Relaxed structures: amorphous Sc0.8Al0.2O0.91N0.39 on 4H-SiC

The learned potential PET-MAD made the insulator by melting and quenching. DFT then relaxed each cell, the stacks only partly.

A periodic stack with two interfaces, and hydrogen caps where the channel is cut (Al9C120H24N21O48Sc36Si120), relaxed in r2SCAN:
378
Lattice="9.2284 5.328 0 -9.2284 5.328 0 0 0 43.5875" pbc="T T T"
Si 6.213 5.338 0.018
Si -6.133 5.35 0.049
Si -1.528 8.017 0.028
Si 0.021 0.016 0.051
Si -4.592 2.693 0.057
Si -3.068 5.345 0.062
C -3.06 1.783 0.632
C 0.018 1.805 0.604
C 3.071 1.817 0.571
C -1.514 4.47 0.623
C 1.554 4.489 0.555
C 4.635 4.459 0.563
C -3.068 7.128 0.622
C 0.024 7.14 0.595
C 3.086 7.139 0.62
C -7.669 4.474 0.658
C -4.601 4.465 0.669
C -1.51 9.778 0.66
Si -3.073 1.773 2.515
Si 0.006 1.783 2.499
Si 3.072 1.787 2.487
Si -7.686 4.444 2.529
Si -4.614 4.443 2.536
Si -1.53 4.445 2.51
Si 1.541 4.448 2.481
Si 4.615 4.441 2.481
Si -3.078 7.11 2.51
Si 0.006 7.108 2.503
Si 3.076 7.105 2.507
Si -1.534 9.768 2.532
C -1.538 0.888 3.142
C 1.538 0.888 3.142
C -6.152 3.552 3.142
C -3.076 3.552 3.142
C 0 3.552 3.142
C 3.076 3.552 3.142
C 6.152 3.552 3.142
C -4.614 6.216 3.142
C -1.538 6.216 3.142
C 1.538 6.216 3.142
C 4.614 6.216 3.142
C 0 8.88 3.142
Si -1.538 0.888 5.036
Si 1.538 0.888 5.036
Si -6.152 3.552 5.036
Si -3.076 3.552 5.036
Si 0 3.552 5.036
Si 3.076 3.552 5.036
Si 6.152 3.552 5.036
Si -4.614 6.216 5.036
Si -1.538 6.216 5.036
Si 1.538 6.216 5.036
Si 4.614 6.216 5.036
Si 0 8.88 5.036
C -3.076 1.776 5.666
C 0 1.776 5.666
C 3.076 1.776 5.666
C -7.69 4.44 5.666
C -4.614 4.44 5.666
C -1.538 4.44 5.666
C 1.538 4.44 5.666
C 4.614 4.44 5.666
C 7.69 4.44 5.666
C -3.076 7.104 5.666
C 0 7.104 5.666
C 3.076 7.104 5.666
Si -3.076 1.776 7.554
Si 0 1.776 7.554
Si 3.076 1.776 7.554
Si -7.69 4.44 7.554
Si -4.614 4.44 7.554
Si -1.538 4.44 7.554
Si 1.538 4.44 7.554
Si 4.614 4.44 7.554
Si 7.69 4.44 7.554
Si -3.076 7.104 7.554
Si 0 7.104 7.554
Si 3.076 7.104 7.554
C 0 0 8.178
C -4.614 2.664 8.178
C -1.538 2.664 8.178
C 1.538 2.664 8.178
C 4.614 2.664 8.178
C -6.152 5.328 8.178
C -3.076 5.328 8.178
C 0 5.328 8.178
C 3.076 5.328 8.178
C 6.152 5.328 8.178
C -1.538 7.992 8.178
C 1.538 7.992 8.178
Si 0 0 10.071
Si -4.614 2.664 10.071
Si -1.538 2.664 10.071
Si 1.538 2.664 10.071
Si 4.614 2.664 10.071
Si -6.152 5.328 10.071
Si -3.076 5.328 10.071
Si 0 5.328 10.071
Si 3.076 5.328 10.071
Si 6.152 5.328 10.071
Si -1.538 7.992 10.071
Si 1.538 7.992 10.071
C -3.076 1.776 10.702
C 0 1.776 10.702
C 3.076 1.776 10.702
C -7.69 4.44 10.702
C -4.614 4.44 10.702
C -1.538 4.44 10.702
C 1.538 4.44 10.702
C 4.614 4.44 10.702
C 7.69 4.44 10.702
C -3.076 7.104 10.702
C 0 7.104 10.702
C 3.076 7.104 10.702
H -3.076 1.776 11.772
H 0 1.776 11.772
H 3.076 1.776 11.772
H -7.69 4.44 11.772
H -4.614 4.44 11.772
H -1.538 4.44 11.772
H 1.538 4.44 11.772
H 4.614 4.44 11.772
H 7.69 4.44 11.772
H -3.076 7.104 11.772
H 0 7.104 11.772
H 3.076 7.104 11.772
H -3.076 1.776 15.632
H 0 1.776 15.632
H 3.076 1.776 15.632
H -7.69 4.44 15.632
H -4.614 4.44 15.632
H -1.538 4.44 15.632
H 1.538 4.44 15.632
H 4.614 4.44 15.632
H 7.69 4.44 15.632
H -3.076 7.104 15.632
H 0 7.104 15.632
H 3.076 7.104 15.632
C -3.076 1.776 16.702
C 0 1.776 16.702
C 3.076 1.776 16.702
C -7.69 4.44 16.702
C -4.614 4.44 16.702
C -1.538 4.44 16.702
C 1.538 4.44 16.702
C 4.614 4.44 16.702
C 7.69 4.44 16.702
C -3.076 7.104 16.702
C 0 7.104 16.702
C 3.076 7.104 16.702
Si 0 0 17.333
Si -4.614 2.664 17.333
Si -1.538 2.664 17.333
Si 1.538 2.664 17.333
Si 4.614 2.664 17.333
Si -6.152 5.328 17.333
Si -3.076 5.328 17.333
Si 0 5.328 17.333
Si 3.076 5.328 17.333
Si 6.152 5.328 17.333
Si -1.538 7.992 17.333
Si 1.538 7.992 17.333
C 0 0 19.227
C -4.614 2.664 19.227
C -1.538 2.664 19.227
C 1.538 2.664 19.227
C 4.614 2.664 19.227
C -6.152 5.328 19.227
C -3.076 5.328 19.227
C 0 5.328 19.227
C 3.076 5.328 19.227
C 6.152 5.328 19.227
C -1.538 7.992 19.227
C 1.538 7.992 19.227
Si -3.076 1.776 19.85
Si 0 1.776 19.85
Si 3.076 1.776 19.85
Si -7.69 4.44 19.85
Si -4.614 4.44 19.85
Si -1.538 4.44 19.85
Si 1.538 4.44 19.85
Si 4.614 4.44 19.85
Si 7.69 4.44 19.85
Si -3.076 7.104 19.85
Si 0 7.104 19.85
Si 3.076 7.104 19.85
C -3.076 1.776 21.738
C 0 1.776 21.738
C 3.076 1.776 21.738
C -7.69 4.44 21.738
C -4.614 4.44 21.738
C -1.538 4.44 21.738
C 1.538 4.44 21.738
C 4.614 4.44 21.738
C 7.69 4.44 21.738
C -3.076 7.104 21.738
C 0 7.104 21.738
C 3.076 7.104 21.738
Si -1.538 0.888 22.368
Si 1.538 0.888 22.368
Si -6.152 3.552 22.368
Si -3.076 3.552 22.368
Si 0 3.552 22.368
Si 3.076 3.552 22.368
Si 6.152 3.552 22.368
Si -4.614 6.216 22.368
Si -1.538 6.216 22.368
Si 1.538 6.216 22.368
Si 4.614 6.216 22.368
Si 0 8.88 22.368
C -1.538 0.888 24.262
C 1.538 0.888 24.262
C -6.152 3.552 24.262
C -3.076 3.552 24.262
C 0 3.552 24.262
C 3.076 3.552 24.262
C 6.152 3.552 24.262
C -4.614 6.216 24.262
C -1.538 6.216 24.262
C 1.538 6.216 24.262
C 4.614 6.216 24.262
C 0 8.88 24.262
Si -0.004 1.769 24.911
Si -4.617 4.436 24.902
Si -1.542 4.428 24.904
Si 1.533 4.431 24.895
Si 4.615 4.435 24.893
Si 7.691 4.441 24.893
Si -6.153 7.095 24.897
Si -3.082 7.096 24.886
Si -0.001 7.097 24.899
Si 3.07 7.1 24.888
Si 6.152 7.101 24.889
Si 1.538 9.766 24.878
C -0.016 1.731 26.814
C -4.638 4.412 26.793
C -1.553 4.395 26.788
C 1.524 4.402 26.788
C 4.607 4.412 26.814
C -6.164 7.065 26.796
C -3.098 7.075 26.765
C -0.013 7.078 26.814
C 3.048 7.077 26.778
C 6.136 7.072 26.76
C -1.543 9.744 26.802
C 1.527 9.742 26.762
Si -6.179 5.285 27.402
Si -3.085 5.292 27.439
Si -0.028 5.28 27.408
Si 3.048 5.3 27.364
Si 6.152 5.322 27.396
Si -4.631 7.941 27.394
Si -1.573 7.949 27.384
Si 1.524 7.984 27.393
Si 4.605 7.95 27.419
Si 0.012 10.606 27.412
Si -1.571 2.608 27.472
Si 1.52 2.613 27.46
O -0.025 5.199 29.046
O 3.034 5.3 29.049
O -1.681 7.974 29.018
O -6.3 5.233 29.098
N -3.092 5.317 29.13
O 6.177 5.335 29.086
O -4.666 7.932 29.081
N 4.598 7.865 29.11
O 1.604 8.124 29.056
O 0.105 10.451 29.108
N -1.645 2.482 29.183
N 1.529 2.55 29.163
Al -3.187 1.899 30.134
Sc -4.606 4.391 30.21
Sc 1.417 4.358 30.224
Sc 4.642 4.392 30.249
Sc 2.989 7.096 30.184
Sc -0.083 1.713 30.307
Sc -1.571 4.344 30.313
Sc -3.024 6.997 30.339
Sc -1.513 9.551 30.272
Al 1.498 9.562 30.27
Sc -6.241 7.007 30.361
O 4.775 6.237 31.253
O 0.127 8.719 31.315
O 2.964 8.831 31.316
N -3.203 3.438 31.448
N 0.034 3.465 31.433
N 6.08 3.525 31.4
O 3.106 3.564 31.411
O -7.721 5.781 31.362
O 1.57 6.114 31.428
O 7.76 5.885 31.466
O -1.522 6.148 31.522
N -4.659 6.146 31.577
Al 0.035 6.981 31.942
Sc 4.677 7.821 32.768
Sc 6.272 5.049 32.889
Sc -3.107 5.149 33.03
Sc -4.593 7.841 32.977
Sc 0.016 10.603 32.953
Sc 2.608 4.94 33.092
Al -0.088 3.425 33.224
Sc -6.269 5.166 33.151
O 0.162 6.814 33.676
O -0.102 1.781 33.919
N 4.518 4.38 33.893
O 3.177 6.732 33.884
N -4.73 4.107 34.021
O 7.789 4.509 34.041
O 5.993 6.78 33.973
O -1.547 4.176 34.059
O -6.111 6.956 34.12
O -3.369 6.768 34.191
N 1.346 9.682 34.239
N 1.178 4.241 34.389
Sc 1.625 7.737 34.771
Sc -0.391 5.527 35.207
Sc 4.586 5.912 35.192
Sc -1.978 2.52 35.285
Sc 1.439 2.368 35.37
Sc -0.327 9.53 35.724
Al -5.014 3.673 35.815
Sc -4.612 6.895 35.879
N -0.009 7.528 36.35
O 2.926 7.768 36.444
N -3.648 2.584 36.532
N -0.309 2.576 36.594
O 2.859 2.091 36.791
O 7.41 5.031 36.904
N -4.992 5.127 36.941
O 4.632 5.121 37.1
N -1.492 5.175 37.146
O -8.222 5.278 37.122
O -3.091 7.822 37.117
Al -1.506 7.011 37.518
Al 6.023 4.187 37.643
Al -6.57 5.862 37.676
Sc -0.634 0.974 37.827
Sc -3.324 4.259 37.909
Sc 4.163 6.925 37.88
Al -0.555 3.791 37.963
Sc 1.089 7.666 38.27
O -1.698 2.846 39.054
O 2.38 6.261 39.183
N -0.823 7.575 39.208
O 0.625 3.801 39.292
O -4.448 2.675 39.407
O 6.104 4.385 39.404
O -6.419 6.157 39.442
O 2.125 8.86 39.417
O -3.174 5.393 39.633
O -0.195 0.358 39.682
Sc -0.2 2.266 40.612
Sc -7.607 4.937 40.647
Sc -1.418 9.593 40.603
Sc 1.527 4.827 40.701
Sc -4.793 6.246 40.712
Sc -1.565 6.391 40.722
Sc 3.14 7.517 40.725
Sc -3.081 3.454 40.767
Sc 4.799 4.449 40.987
O 1.393 2.882 41.837
N 3.175 5.516 41.756
N -4.573 7.951 41.756
N -1.6 2.724 41.876
O -0.037 5.488 41.854
O -1.519 8.015 41.948
O 1.659 8.233 41.934
O -4.572 2.77 42.007
O 6.364 5.19 41.95
O -6.093 5.332 41.977
O -3.113 5.335 42.001
O 0.022 10.603 41.999
Si 1.526 2.72 43.501
Si 3.111 5.393 43.495
Si -4.601 7.994 43.485
Si -1.534 2.687 43.557
Si 0.001 5.377 43.554
Si 1.568 8.058 43.567

A periodic stack with two interfaces, and hydrogen caps where the channel is cut (Al9C120H24N21O48Sc36Si120), relaxed in r2SCAN:
378
Lattice="9.2284 5.328 0 -9.2284 5.328 0 0 0 43.654" pbc="T T T"
Si -4.618 2.671 0.016
Si 3.066 5.338 0.016
Si -6.155 5.365 0.027
Si -1.556 8.002 0.022
C -0.021 1.788 0.574
C 3.072 1.786 0.645
C -1.537 4.444 0.638
C 1.531 4.448 0.619
C 4.61 4.435 0.594
C 7.68 4.445 0.605
C -7.693 4.468 0.616
C -4.623 4.457 0.622
C -3.086 7.092 0.576
C -0.005 7.13 0.596
C 3.057 7.121 0.612
C 6.144 7.105 0.629
Si -0.005 1.779 2.491
Si 3.075 1.779 2.519
Si -7.692 4.445 2.513
Si -4.613 4.443 2.515
Si -1.536 4.437 2.514
Si 1.536 4.439 2.502
Si 4.614 4.437 2.497
Si 7.687 4.442 2.503
Si -3.078 7.099 2.503
Si 0.002 7.109 2.503
Si 3.071 7.106 2.51
Si 6.151 7.101 2.507
C -1.538 0.888 3.142
C 1.538 0.888 3.142
C -6.152 3.552 3.142
C -3.076 3.552 3.142
C 0 3.552 3.142
C 3.076 3.552 3.142
C 6.152 3.552 3.142
C -4.614 6.216 3.142
C -1.538 6.216 3.142
C 1.538 6.216 3.142
C 4.614 6.216 3.142
C 0 8.88 3.142
Si -1.538 0.888 5.036
Si 1.538 0.888 5.036
Si -6.152 3.552 5.036
Si -3.076 3.552 5.036
Si 0 3.552 5.036
Si 3.076 3.552 5.036
Si 6.152 3.552 5.036
Si -4.614 6.216 5.036
Si -1.538 6.216 5.036
Si 1.538 6.216 5.036
Si 4.614 6.216 5.036
Si 0 8.88 5.036
C -3.076 1.776 5.666
C 0 1.776 5.666
C 3.076 1.776 5.666
C -7.69 4.44 5.666
C -4.614 4.44 5.666
C -1.538 4.44 5.666
C 1.538 4.44 5.666
C 4.614 4.44 5.666
C 7.69 4.44 5.666
C -3.076 7.104 5.666
C 0 7.104 5.666
C 3.076 7.104 5.666
Si -3.076 1.776 7.554
Si 0 1.776 7.554
Si 3.076 1.776 7.554
Si -7.69 4.44 7.554
Si -4.614 4.44 7.554
Si -1.538 4.44 7.554
Si 1.538 4.44 7.554
Si 4.614 4.44 7.554
Si 7.69 4.44 7.554
Si -3.076 7.104 7.554
Si 0 7.104 7.554
Si 3.076 7.104 7.554
C 0 0 8.178
C -4.614 2.664 8.178
C -1.538 2.664 8.178
C 1.538 2.664 8.178
C 4.614 2.664 8.178
C -6.152 5.328 8.178
C -3.076 5.328 8.178
C 0 5.328 8.178
C 3.076 5.328 8.178
C 6.152 5.328 8.178
C -1.538 7.992 8.178
C 1.538 7.992 8.178
Si 0 0 10.071
Si -4.614 2.664 10.071
Si -1.538 2.664 10.071
Si 1.538 2.664 10.071
Si 4.614 2.664 10.071
Si -6.152 5.328 10.071
Si -3.076 5.328 10.071
Si 0 5.328 10.071
Si 3.076 5.328 10.071
Si 6.152 5.328 10.071
Si -1.538 7.992 10.071
Si 1.538 7.992 10.071
C -3.076 1.776 10.702
C 0 1.776 10.702
C 3.076 1.776 10.702
C -7.69 4.44 10.702
C -4.614 4.44 10.702
C -1.538 4.44 10.702
C 1.538 4.44 10.702
C 4.614 4.44 10.702
C 7.69 4.44 10.702
C -3.076 7.104 10.702
C 0 7.104 10.702
C 3.076 7.104 10.702
H -3.076 1.776 11.772
H 0 1.776 11.772
H 3.076 1.776 11.772
H -7.69 4.44 11.772
H -4.614 4.44 11.772
H -1.538 4.44 11.772
H 1.538 4.44 11.772
H 4.614 4.44 11.772
H 7.69 4.44 11.772
H -3.076 7.104 11.772
H 0 7.104 11.772
H 3.076 7.104 11.772
H -3.076 1.776 15.632
H 0 1.776 15.632
H 3.076 1.776 15.632
H -7.69 4.44 15.632
H -4.614 4.44 15.632
H -1.538 4.44 15.632
H 1.538 4.44 15.632
H 4.614 4.44 15.632
H 7.69 4.44 15.632
H -3.076 7.104 15.632
H 0 7.104 15.632
H 3.076 7.104 15.632
C -3.076 1.776 16.702
C 0 1.776 16.702
C 3.076 1.776 16.702
C -7.69 4.44 16.702
C -4.614 4.44 16.702
C -1.538 4.44 16.702
C 1.538 4.44 16.702
C 4.614 4.44 16.702
C 7.69 4.44 16.702
C -3.076 7.104 16.702
C 0 7.104 16.702
C 3.076 7.104 16.702
Si 0 0 17.333
Si -4.614 2.664 17.333
Si -1.538 2.664 17.333
Si 1.538 2.664 17.333
Si 4.614 2.664 17.333
Si -6.152 5.328 17.333
Si -3.076 5.328 17.333
Si 0 5.328 17.333
Si 3.076 5.328 17.333
Si 6.152 5.328 17.333
Si -1.538 7.992 17.333
Si 1.538 7.992 17.333
C 0 0 19.227
C -4.614 2.664 19.227
C -1.538 2.664 19.227
C 1.538 2.664 19.227
C 4.614 2.664 19.227
C -6.152 5.328 19.227
C -3.076 5.328 19.227
C 0 5.328 19.227
C 3.076 5.328 19.227
C 6.152 5.328 19.227
C -1.538 7.992 19.227
C 1.538 7.992 19.227
Si -3.076 1.776 19.85
Si 0 1.776 19.85
Si 3.076 1.776 19.85
Si -7.69 4.44 19.85
Si -4.614 4.44 19.85
Si -1.538 4.44 19.85
Si 1.538 4.44 19.85
Si 4.614 4.44 19.85
Si 7.69 4.44 19.85
Si -3.076 7.104 19.85
Si 0 7.104 19.85
Si 3.076 7.104 19.85
C -3.076 1.776 21.738
C 0 1.776 21.738
C 3.076 1.776 21.738
C -7.69 4.44 21.738
C -4.614 4.44 21.738
C -1.538 4.44 21.738
C 1.538 4.44 21.738
C 4.614 4.44 21.738
C 7.69 4.44 21.738
C -3.076 7.104 21.738
C 0 7.104 21.738
C 3.076 7.104 21.738
Si -1.538 0.888 22.369
Si 1.538 0.888 22.369
Si -6.152 3.552 22.369
Si -3.076 3.552 22.369
Si 0 3.552 22.369
Si 3.076 3.552 22.369
Si 6.152 3.552 22.369
Si -4.614 6.216 22.369
Si -1.538 6.216 22.369
Si 1.538 6.216 22.369
Si 4.614 6.216 22.369
Si 0 8.88 22.369
C -1.538 0.888 24.262
C 1.538 0.888 24.262
C -6.152 3.552 24.262
C -3.076 3.552 24.262
C 0 3.552 24.262
C 3.076 3.552 24.262
C 6.152 3.552 24.262
C -4.614 6.216 24.262
C -1.538 6.216 24.262
C 1.538 6.216 24.262
C 4.614 6.216 24.262
C 0 8.88 24.262
Si 0.004 1.773 24.877
Si -4.613 4.441 24.907
Si -1.538 4.445 24.891
Si 1.547 4.442 24.899
Si 4.609 4.435 24.902
Si -6.152 7.102 24.9
Si -3.075 7.097 24.911
Si 0.005 7.098 24.901
Si 3.079 7.098 24.904
Si 6.146 7.103 24.887
Si -1.535 9.761 24.9
Si 1.538 9.762 24.888
C 0.009 1.771 26.757
C -4.615 4.436 26.809
C -1.528 4.439 26.779
C 1.569 4.441 26.796
C 4.613 4.421 26.789
C -6.158 7.088 26.798
C -3.065 7.078 26.803
C 0.025 7.08 26.817
C 3.088 7.09 26.804
C 6.146 7.098 26.779
C -1.524 9.745 26.811
C 1.537 9.744 26.781
Si -1.534 2.659 27.328
Si 1.54 2.668 27.39
Si -9.207 5.333 27.414
Si -6.172 5.31 27.395
Si 0.026 5.289 27.407
Si 6.144 5.312 27.368
Si -1.527 7.942 27.418
Si 1.567 7.973 27.422
Si 4.609 7.99 27.432
Si -3.067 5.301 27.492
Si 3.111 5.325 27.499
Si -4.606 7.966 27.461
O -1.523 2.65 28.973
O 1.413 2.753 29.037
O 6.138 5.248 29.013
N 0.065 0.045 29.147
O 0.066 5.236 29.077
O -6.258 5.272 29.073
O -1.453 7.879 29.088
O 1.687 8.026 29.1
O 4.592 7.985 29.084
N -3.049 5.219 29.228
N 3.153 5.363 29.249
N -4.63 7.898 29.162
Sc -1.556 9.701 30.004
Sc -0.083 1.824 30.122
Sc -4.734 6.133 30.067
Sc 4.746 4.217 30.233
Sc -1.402 5.996 30.23
Sc 1.503 9.639 30.228
Sc 1.662 4.439 30.276
Sc -2.95 3.092 30.353
Sc 3.157 7.149 30.426
O -1.665 1.686 31.436
O 1.513 6.079 31.441
N 6.37 4.277 31.575
O 4.859 7.344 31.642
O 1.054 2.483 31.743
N -1.968 4.445 31.697
O -0.052 9.514 31.687
O 3.27 3.9 31.786
O 2.599 8.97 31.837
O -1.348 7.076 32.096
N -5.022 6.306 32.165
Al 2.775 2.205 32.349
Al -1.52 8.813 32.566
Sc 6.069 5.98 32.753
Sc -0.971 3.027 32.887
Sc -2.986 5.908 32.92
Sc -5.008 3.641 33.142
Sc 0.463 6.166 33.128
Al 3.303 4.424 33.506
Sc 1.268 9.565 33.464
O 4.911 4.669 34.003
O 2.647 2.825 34.078
O -2.033 1.743 34.151
O -0.303 4.542 34.218
O 0.735 0.665 34.316
O 2.175 5.481 34.261
O 4.313 7.32 34.258
N 0.786 7.774 34.336
N -1.629 9.418 34.296
N -3.374 4.384 34.383
O -2.296 6.93 34.6
N -6.206 4.421 34.907
Sc -3.545 8.562 35.144
Sc 2.569 7.259 35.334
Sc 8.33 5.646 35.447
Sc -6.872 6.532 35.384
Al -0.71 8.115 35.377
Sc -3.413 2.403 35.506
Sc -1.756 5.184 35.615
Al -4.579 5.031 35.694
Sc 1.426 4.164 35.84
O -4.839 6.773 36.059
O -0.362 9.377 36.642
O -1.029 6.824 36.728
O -2.03 1.478 36.826
O 1.318 2.179 36.789
O 3.258 4.002 36.775
O 1.603 6.109 36.822
O -0.448 4.202 36.882
O 6.122 3.817 36.979
O 4.392 6.855 36.959
N -3.499 4.349 37.125
Sc 4.412 2.702 38.05
Sc 3.152 5.509 38.065
Sc 0.072 5.749 38.127
Sc -1.493 8.325 38.116
Sc -1.467 2.94 38.188
Sc 6.252 5.519 38.208
Sc -4.569 2.912 38.397
Al 1.464 2.448 38.589
Al -3.316 5.43 38.724
O 1.441 4.373 38.968
N -3.128 7.209 39.136
N 3.005 1.831 39.306
O -0.123 2.02 39.267
N 4.646 4.671 39.308
O -1.699 4.767 39.311
N -3.003 2.053 39.532
O -0.221 7.285 39.493
O 3.201 7.416 39.513
N 7.658 4.526 39.565
O -4.364 4.424 39.823
Sc -1.367 1.027 40.746
Sc 5.91 3.542 40.662
Sc 4.565 6.207 40.841
Sc -0.153 8.866 40.839
Sc -6.045 3.651 40.937
Sc -1.496 6.128 40.86
Al -3.144 3.491 41.04
Sc 1.522 4.442 41.059
Al -6.164 7.077 41.131
N 1.679 2.653 41.913
N 6.138 5.332 41.861
N -0.011 5.386 41.921
N -4.61 2.741 41.954
O -1.733 2.716 41.975
O -2.961 5.136 41.978
O -6.146 5.449 41.995
O 3.07 5.397 42.012
O -4.678 7.856 41.959
O -1.611 7.979 41.958
O 1.537 8.246 41.966
O -0.074 10.593 41.974
Si -0.011 0.011 43.641
Si -1.57 2.686 43.643
Si 1.541 2.668 43.595
Si 4.588 2.654 43.636
Si -3.065 5.292 43.645
Si -0.005 5.337 43.613
Si 6.141 5.339 43.572
Si 1.532 8.03 43.635
